Relaxed crystal structures

InAl3O6 (P42/mcm), relaxed in r2SCAN:
{"group": "P4_2/mcm", "cell": {"a": 4.781, "c": 8.881}, "sites": [["In", "2b", 0, 0, 0.25], ["Al", "2d", 0.5, 0.5, 0.25], ["Al", "4f", 0, 0.5, 0], ["O", "4i", 0.211, 0.211, 0], ["O", "8o", 0.2781, 0.2781, 0.3555]]}

InAl3O6 (P-1), relaxed in r2SCAN:
{"group": "P-1", "cell": {"a": 6.379, "b": 6.117, "c": 5.725, "alpha": 89.8, "beta": 102.45, "gamma": 104.15}, "sites": [["Al", "2i", 0.1819, 0.043, 0.7913], ["Al", "2i", 0.1721, 0.5485, 0.7899], ["In", "2i", 0.3151, 0.3265, 0.3067], ["Al", "2i", 0.3107, 0.8303, 0.3134], ["O", "2i", 0.3085, 0.0506, 0.0949], ["O", "2i", 0.318, 0.606, 0.0915], ["O", "2i", 0.3543, 0.0721, 0.5771], ["O", "2i", 0.3272, 0.6033, 0.5594], ["O", "2i", 0.9718, 0.2398, 0.2604], ["O", "2i", -0.026, 0.7443, 0.2485]]}

InAl3O6 (R-3), relaxed in r2SCAN:
{"group": "R-3", "cell": {"a": 4.931, "c": 27.079}, "sites": [["Al", "6c", 0, 0, 0.0799], ["Al", "6c", 0, 0, 0.1765], ["In", "6c", 0, 0, 0.3172], ["Al", "6c", 0, 0, 0.428], ["O", "18f", 0.6944, 0.0032, 0.1269], ["O", "18f", 0.3156, 0.0384, 0.3811]]}

InAl3O6 (C2/c), relaxed in r2SCAN:
{"group": "C2/c", "cell": {"a": 9.556, "b": 8.684, "c": 5.147, "beta": 101.41}, "sites": [["Al", "4e", 0, 0.9091, 0.25], ["In", "4e", 0, 0.285, 0.25], ["Al", "8f", 0.2985, 0.095, 0.1972], ["O", "8f", 0.1077, 0.0792, 0.1121], ["O", "8f", 0.3819, 0.2581, 0.3577], ["O", "8f", 0.3585, 0.064, 0.9003]]}

InAl3O6 (Pbca), relaxed in r2SCAN:
{"group": "Pbca", "cell": {"a": 18.851, "b": 8.705, "c": 5.271}, "sites": [["Al", "8c", 0.3753, 0.6581, 0.8492], ["In", "8c", 0.3799, 0.4705, 0.3489], ["Al", "8c", 0.2703, 0.3455, 0.0298], ["Al", "8c", 0.4743, 0.3415, 0.8248], ["O", "8c", 0.1755, 0.3324, 0.0275], ["O", "8c", 0.316, 0.5196, 0.0039], ["O", "8c", 0.3023, 0.2044, 0.8304], ["O", "8c", 0.5693, 0.328, 0.8328], ["O", "8c", 0.4334, 0.5052, 0.6984], ["O", "8c", 0.446, 0.1864, 0.6376]]}

InAl3O6 (R32), relaxed in r2SCAN:
{"group": "R32", "cell": {"a": 4.92, "c": 109.288}, "sites": [["In", "6c", 0, 0, 0.0144], ["Al", "6c", 0, 0, 0.0574], ["Al", "6c", 0, 0, 0.0813], ["Al", "6c", 0, 0, 0.1155], ["Al", "6c", 0, 0, 0.1398], ["Al", "6c", 0, 0, 0.1741], ["Al", "6c", 0, 0, 0.1983], ["Al", "6c", 0, 0, 0.2326], ["Al", "6c", 0, 0, 0.2569], ["In", "6c", 0, 0, 0.2929], ["In", "6c", 0, 0, 0.3227], ["In", "6c", 0, 0, 0.3677], ["Al", "6c", 0, 0, 0.3945], ["Al", "6c", 0, 0, 0.4293], ["Al", "6c", 0, 0, 0.4536], ["Al", "6c", 0, 0, 0.4879], ["O", "9d", 0.6918, 0, 0], ["O", "18f", 0.9629, 0.3229, 0.0251], ["O", "18f", 0.0487, 0.6991, 0.0494], ["O", "18f", 0.3073, 0.0013, 0.069], ["O", "18f", 0.3618, 0.3329, 0.0886], ["O", "18f", 0.6378, 0.6666, 0.1081], ["O", "18f", 0.6955, 0, 0.1276], ["O", "18f", 0.9712, 0.3333, 0.1472], ["O", "9e", 0.6955, 0, 0.5]]}

InAl3O6 (Pca21), relaxed in r2SCAN:
{"group": "Pca2_1", "cell": {"a": 5.133, "b": 8.584, "c": 18.787}, "sites": [["Al", "4a", 0.2329, 0.594, 0], ["In", "4a", 0.2254, 0.211, 0.9947], ["Al", "4a", 0.5623, 0.9169, 0.2476], ["In", "4a", 0.5483, 0.2834, 0.2495], ["Al", "4a", 0.0699, 0.4043, 0.1477], ["Al", "4a", 0.71, 0.0959, 0.0982], ["Al", "4a", 0.7306, 0.0955, 0.8881], ["Al", "4a", 0.4543, 0.4051, 0.8526], ["O", "4a", 0.0546, 0.4182, 0.0532], ["O", "4a", 0.1948, 0.244, 0.1943], ["O", "4a", 0.7512, 0.4354, 0.1791], ["O", "4a", 0.7295, 0.0843, 0.1936], ["O", "4a", 0.5714, 0.2587, 0.0584], ["O", "4a", 0.032, 0.0673, 0.0707], ["O", "4a", 0.9206, 0.5781, 0.9458], ["O", "4a", 0.6058, 0.2333, 0.8159], ["O", "4a", 0.1408, 0.4388, 0.8196], ["O", "4a", 0.118, 0.0652, 0.8025], ["O", "4a", 0.4178, 0.06, 0.9253], ["O", "4a", 0.8718, 0.2553, 0.9388]]}

InAl3O6 (Pbcn), relaxed in r2SCAN:
{"group": "Pbcn", "cell": {"a": 9.464, "b": 8.7, "c": 4.953}, "sites": [["Al", "4c", 0, 0.0895, 0.75], ["In", "4c", 0, 0.6975, 0.75], ["Al", "8d", 0.7859, 0.6005, 0.287], ["O", "8d", 0.8922, 0.0818, 0.4162], ["O", "8d", 0.8574, 0.5583, 0.9669], ["O", "8d", 0.878, 0.7623, 0.4097]]}

InAl3O6 (C2/c), relaxed in r2SCAN+rVV10:
{"group": "C2/c", "cell": {"a": 9.534, "b": 8.662, "c": 5.137, "beta": 101.34}, "sites": [["Al", "4e", 0, 0.9095, 0.25], ["In", "4e", 0, 0.2854, 0.25], ["Al", "8f", 0.2983, 0.0953, 0.1981], ["O", "8f", 0.1076, 0.0792, 0.1123], ["O", "8f", 0.3814, 0.2589, 0.3582], ["O", "8f", 0.3588, 0.0639, 0.9013]]}

InAl3O6 (P21/c), relaxed in r2SCAN:
{"group": "P2_1/c", "cell": {"a": 9.912, "b": 8.682, "c": 5.263, "beta": 107.73}, "sites": [["Al", "4e", 0.2526, 0.6577, 0.2057], ["In", "4e", 0.2584, 0.0288, 0.2088], ["Al", "4e", 0.0387, 0.3457, 0.2624], ["Al", "4e", 0.5517, 0.8418, 0.2065], ["O", "4e", 0.8497, 0.3317, 0.1687], ["O", "4e", 0.1319, 0.5183, 0.2811], ["O", "4e", 0.1003, 0.3006, 0.6035], ["O", "4e", 0.3621, 0.8289, 0.0874], ["O", "4e", 0.6311, 0.0063, 0.3802], ["O", "4e", 0.6097, 0.6867, 0.4271]]}

InAl3O6 (Pna21), relaxed in r2SCAN:
{"group": "Pna2_1", "cell": {"a": 5.007, "b": 8.634, "c": 9.347}, "sites": [["Al", "4a", 0.6873, 0.8332, -0.0067], ["In", "4a", 0.1806, 0.3566, 0.7837], ["Al", "4a", 0.8243, 0.6581, 0.6908], ["Al", "4a", 0.6703, 0.4799, 1], ["O", "4a", 0.3605, 0.8372, 0.8846], ["O", "4a", 0.0057, 0.4975, 0.6141], ["O", "4a", 0.4863, 0.6664, 0.6345], ["O", "4a", 0.5325, 0.6774, 0.1048], ["O", "4a", 0.8067, 0.3468, 0.8751], ["O", "4a", 0.3641, 0.5178, 0.9053]]}

InAl3O6 (C2/c), relaxed in HSE06:
{"group": "C2/c", "cell": {"a": 9.551, "b": 8.682, "c": 5.141, "beta": 101.44}, "sites": [["Al", "4e", 0, 0.9086, 0.25], ["In", "4e", 0, 0.2843, 0.25], ["Al", "8f", 0.2987, 0.0947, 0.1959], ["O", "8f", 0.1078, 0.0791, 0.1118], ["O", "8f", 0.3824, 0.2573, 0.3578], ["O", "8f", 0.3584, 0.0645, 0.8984]]}

InAl3O6 (Pnma), relaxed in HSE06:
{"group": "Pnma", "cell": {"a": 14.273, "b": 3.202, "c": 9.186}, "sites": [["In", "4c", 0.1101, 0.25, 0.014], ["Al", "4c", 0.1845, 0.25, 0.3905], ["Al", "4c", 0.3255, 0.25, 0.1814], ["Al", "4c", 0.4905, 0.25, 0.8065], ["O", "4c", 0.0488, 0.25, 0.3655], ["O", "4c", 0.114, 0.25, 0.6799], ["O", "4c", 0.2022, 0.25, 0.1984], ["O", "4c", 0.321, 0.25, 0.9769], ["O", "4c", 0.324, 0.25, 0.395], ["O", "4c", 0.4724, 0.25, 0.6152]]}
